Relaxed structures: P42/nmc ZrO2(100) on R-3m Sb2Te2Se(0001)

4 cells of ZrO2(100) on 5 of Sb2Te2Se(0001), with [010] along [10-10]; the film is strained by +1.1% and +0.9% in the plane and −0.6% along its normal. The learned potential PET-MAD placed the film on the substrate, for up to three pairs of terminations. DFT then relaxed up to 6 Å on each side of the interface, with the rest of the substrate held and the rest of the film rigid, and the same atoms of each slab alone.

The interface (88 O, 30 Sb, 15 Se, 30 Te and 44 Zr atoms), relaxed in r2SCAN+rVV10:
207
Lattice="0 7.273 0 -10.4977 -3.6365 0 0 0 61.44" pbc="T T F"
Te -8.393 -0.001 6.633
Te -4.194 -0.001 6.633
Te -10.493 3.635 6.633
Te -6.294 3.635 6.633
Te -2.095 3.635 6.633
Sb -8.394 -2.423 8.357
Sb -10.494 1.214 8.357
Sb -6.295 1.213 8.357
Sb -2.096 1.214 8.357
Sb -4.195 4.85 8.357
Se -10.492 -1.21 10.153
Se -6.293 -1.21 10.153
Se -8.392 2.427 10.153
Se -4.193 2.427 10.153
Se -2.094 6.063 10.153
Sb -8.398 0 11.947
Sb -4.199 0 11.947
Sb 0 0 11.947
Sb -6.299 3.636 11.947
Sb -2.099 3.637 11.947
Te -8.398 -2.424 13.681
Te -6.299 1.212 13.681
Te -2.099 1.212 13.681
Te -4.199 4.849 13.681
Te 0 4.849 13.681
Te -6.299 -1.212 16.79
Te -8.398 2.424 16.79
Te -4.199 2.424 16.79
Te 0 2.424 16.79
Te -2.099 6.061 16.79
Sb -8.398 0 18.525
Sb -4.199 0 18.525
Sb 0 0 18.525
Sb -6.299 3.636 18.525
Sb -2.099 3.637 18.525
Se -8.398 -2.424 20.306
Se -6.299 1.212 20.306
Se -2.099 1.212 20.306
Se -4.199 4.849 20.306
Se 0 4.849 20.306
Sb -6.299 -1.212 22.087
Sb -8.398 2.424 22.087
Sb -4.199 2.424 22.087
Sb 0 2.424 22.087
Sb -2.099 6.061 22.087
Te -8.398 0 23.822
Te -4.199 0 23.822
Te 0 0 23.822
Te -6.299 3.636 23.822
Te -2.099 3.637 23.822
Te -8.398 -2.424 26.931
Te -6.299 1.212 26.931
Te -2.099 1.212 26.931
Te -4.199 4.849 26.931
Te 0 4.849 26.931
Sb -6.299 -1.212 28.665
Sb -8.398 2.424 28.665
Sb -4.199 2.424 28.665
Sb 0 2.424 28.665
Sb -2.099 6.061 28.665
Se -8.386 -0.007 30.434
Se -4.206 -0.006 30.432
Se -0.004 0.002 30.461
Se -6.302 3.647 30.505
Se -2.092 3.639 30.462
Sb -8.407 -2.532 32.248
Sb -10.495 1.166 32.248
Sb -4.192 4.735 32.247
Sb -6.301 1.202 32.268
Sb -2.106 1.176 32.251
Te -6.292 -1.251 33.897
Te -2.077 6.038 33.94
Te -8.402 2.39 34.019
Te -4.196 2.391 34.029
Te -0.021 2.402 33.959
O -10.257 -3.048 36.795
O -7.482 0.647 36.764
O -5.011 0.642 36.798
O -10.258 0.696 36.796
O -2.235 0.679 36.762
O -2.236 4.242 36.761
O -7.482 4.274 36.769
O -5.013 4.277 36.805
Zr -6.347 -1.174 37.066
Zr -6.353 2.464 37.068
Zr -1.125 2.463 37.058
Zr -1.076 6.1 37.06
Zr -8.921 -2.997 38.339
Zr -8.922 0.647 38.337
Zr -3.67 0.643 38.339
Zr -3.67 4.278 38.34
O -10.305 -1.175 38.58
O -7.728 -1.174 38.586
O -5.046 -1.173 38.606
O -10.294 2.462 38.623
O -7.719 2.461 38.592
O -5.055 2.458 38.603
O -2.479 2.461 38.61
O -2.47 6.098 38.563
O -9.535 -2.978 40.367
O -9.536 0.63 40.366
O -4.286 0.645 40.368
O -4.287 4.278 40.367
Zr -5.962 -1.175 40.504
O -6.891 0.643 40.515
O -1.642 0.641 40.513
Zr -5.96 2.461 40.505
Zr -0.709 2.46 40.498
O -6.892 4.279 40.514
O -1.643 4.281 40.513
Zr -0.715 6.097 40.508
O -10.114 -1.174 42.186
O -7.496 -1.175 42.186
O -4.865 -1.174 42.186
Zr -8.508 0.643 42.186
Zr -3.259 0.643 42.186
O -10.114 2.463 42.186
O -7.496 2.461 42.186
O -4.865 2.463 42.186
O -2.247 2.461 42.186
Zr -8.508 4.279 42.186
Zr -3.259 4.279 42.186
O -2.247 6.098 42.186
O -9.543 -3.002 43.974
Zr -5.897 -1.18 43.975
O -9.543 0.635 43.974
O -6.912 0.637 43.974
O -4.294 0.635 43.974
O -1.663 0.637 43.974
Zr -5.897 2.457 43.975
Zr -0.648 2.457 43.975
O -6.912 4.274 43.974
O -4.294 4.271 43.974
O -1.663 4.274 43.974
Zr -0.648 6.093 43.975
O -10.114 -1.174 45.761
O -7.496 -1.175 45.762
O -4.865 -1.174 45.761
Zr -8.508 0.643 45.762
Zr -3.259 0.643 45.762
O -10.114 2.463 45.761
O -7.496 2.461 45.762
O -4.865 2.463 45.761
O -2.247 2.461 45.762
Zr -8.508 4.279 45.762
Zr -3.259 4.279 45.762
O -2.247 6.098 45.762
O -9.543 -3.002 47.55
O -9.543 0.635 47.55
O -6.912 0.637 47.549
O -4.294 0.635 47.55
O -1.663 0.637 47.549
O -6.912 4.274 47.549
O -4.294 4.271 47.55
O -1.663 4.274 47.549
Zr -5.897 -1.18 47.55
Zr -5.897 2.457 47.55
Zr -0.648 2.457 47.55
Zr -0.648 6.093 47.55
O -10.114 -1.174 49.337
O -7.496 -1.175 49.337
O -4.865 -1.174 49.337
Zr -8.508 0.643 49.337
Zr -3.259 0.643 49.337
O -10.114 2.463 49.337
O -7.496 2.461 49.337
O -4.865 2.463 49.337
O -2.247 2.461 49.337
Zr -8.508 4.279 49.337
Zr -3.259 4.279 49.337
O -2.247 6.098 49.337
Zr -5.962 -1.174 51.006
O -6.888 0.643 50.999
O -1.639 0.643 50.999
Zr -5.962 2.463 51.006
Zr -0.714 2.463 51.006
O -6.888 4.28 50.999
O -1.639 4.28 50.999
Zr -0.714 6.099 51.006
O -9.532 -2.994 51.165
O -9.532 0.642 51.165
O -4.284 0.642 51.165
O -4.284 4.279 51.165
O -10.36 -1.175 52.926
O -5.111 -1.175 52.926
O -10.36 2.462 52.926
O -5.111 2.462 52.926
O -7.785 -1.176 52.963
O -7.785 2.46 52.963
O -2.536 2.46 52.963
O -2.536 6.097 52.963
Zr -8.975 -2.995 53.222
Zr -8.975 0.642 53.222
Zr -3.727 0.642 53.222
Zr -3.727 4.278 53.222
Zr -6.407 -1.176 54.461
Zr -6.407 2.461 54.461
Zr -1.158 2.461 54.461
Zr -1.158 6.097 54.461
O -10.324 -2.992 54.746
O -10.324 0.644 54.746
O -5.075 0.644 54.746
O -5.075 4.281 54.746
O -7.529 0.642 54.797
O -2.28 0.642 54.797
O -7.529 4.279 54.797
O -2.28 4.279 54.797

The strained slab of P42/nmc ZrO2(100) alone (88 O and 44 Zr atoms), relaxed in r2SCAN+rVV10:
132
Lattice="0 7.273 0 -10.4977 -3.6365 0 0 0 32" pbc="T T F"
O -10.339 -2.99 7.033
O -10.339 0.647 7.033
O -7.55 0.647 6.98
O -5.09 0.647 7.033
O -2.301 0.647 6.98
O -7.55 4.284 6.98
O -5.09 4.284 7.033
O -2.301 4.284 6.98
Zr -6.414 -1.171 7.308
Zr -6.414 2.465 7.308
Zr -1.165 2.465 7.308
Zr -1.165 6.102 7.308
Zr -8.981 -2.989 8.551
Zr -8.981 0.647 8.551
Zr -3.732 0.647 8.551
Zr -3.732 4.284 8.551
O -10.349 -1.171 8.833
O -7.774 -1.171 8.817
O -5.1 -1.171 8.833
O -10.349 2.465 8.833
O -7.774 2.465 8.817
O -5.1 2.465 8.833
O -2.525 2.465 8.817
O -2.525 6.102 8.817
O -9.552 -2.989 10.599
O -9.552 0.647 10.599
O -4.303 0.647 10.599
O -4.303 4.284 10.599
Zr -5.978 -1.171 10.749
Zr -5.978 2.465 10.749
Zr -0.729 2.465 10.749
Zr -0.729 6.102 10.749
O -6.906 0.647 10.759
O -1.657 0.647 10.759
O -6.906 4.283 10.759
O -1.657 4.284 10.759
O -10.127 -1.17 12.424
O -7.509 -1.171 12.424
O -4.878 -1.17 12.424
Zr -8.521 0.647 12.424
Zr -3.272 0.647 12.424
O -10.127 2.467 12.424
O -7.509 2.465 12.424
O -4.878 2.467 12.424
O -2.26 2.465 12.424
Zr -8.521 4.283 12.424
Zr -3.272 4.283 12.424
O -2.26 6.102 12.424
O -9.556 -2.998 14.212
Zr -5.91 -1.176 14.213
O -9.556 0.639 14.212
O -6.925 0.641 14.212
O -4.307 0.639 14.212
O -1.676 0.641 14.212
Zr -5.91 2.461 14.213
Zr -0.661 2.461 14.213
O -6.925 4.278 14.212
O -4.307 4.275 14.212
O -1.676 4.278 14.212
Zr -0.661 6.097 14.213
O -10.127 -1.17 15.999
O -7.509 -1.171 16
O -4.878 -1.17 15.999
Zr -8.521 0.647 16
Zr -3.272 0.647 16
O -10.127 2.467 15.999
O -7.509 2.465 16
O -4.878 2.467 15.999
O -2.26 2.465 16
Zr -8.521 4.283 16
Zr -3.272 4.283 16
O -2.26 6.102 16
O -9.556 -2.998 17.788
Zr -5.91 -1.176 17.788
O -9.556 0.639 17.788
O -6.925 0.641 17.787
O -4.307 0.639 17.788
O -1.676 0.641 17.787
Zr -5.91 2.461 17.788
Zr -0.661 2.461 17.788
O -6.925 4.278 17.787
O -4.307 4.275 17.788
O -1.676 4.278 17.787
Zr -0.661 6.097 17.788
O -10.127 -1.17 19.575
O -7.509 -1.171 19.575
O -4.878 -1.17 19.575
Zr -8.521 0.647 19.575
Zr -3.272 0.647 19.575
O -10.127 2.467 19.575
O -7.509 2.465 19.575
O -4.878 2.467 19.575
O -2.26 2.465 19.575
Zr -8.521 4.283 19.575
Zr -3.272 4.283 19.575
O -2.26 6.102 19.575
Zr -5.975 -1.17 21.244
O -6.901 0.647 21.237
O -1.652 0.647 21.237
Zr -5.975 2.467 21.244
Zr -0.726 2.467 21.244
O -6.901 4.284 21.237
O -1.652 4.284 21.237
Zr -0.726 6.103 21.244
O -9.545 -2.99 21.403
O -9.545 0.646 21.403
O -4.297 0.646 21.403
O -4.297 4.283 21.403
O -10.372 -1.171 23.164
O -7.797 -1.172 23.201
O -5.124 -1.171 23.164
O -10.372 2.466 23.164
O -7.797 2.464 23.201
O -5.124 2.466 23.164
O -2.549 2.464 23.201
O -2.549 6.101 23.201
Zr -8.988 -2.991 23.46
Zr -8.988 0.646 23.46
Zr -3.739 0.646 23.46
Zr -3.739 4.282 23.46
Zr -6.42 -1.172 24.699
Zr -6.42 2.465 24.699
Zr -1.171 2.465 24.699
Zr -1.171 6.101 24.699
O -10.337 -2.988 24.984
O -10.337 0.648 24.984
O -7.542 0.646 25.035
O -5.088 0.648 24.984
O -2.293 0.646 25.035
O -7.542 4.283 25.035
O -5.088 4.285 24.984
O -2.293 4.283 25.035
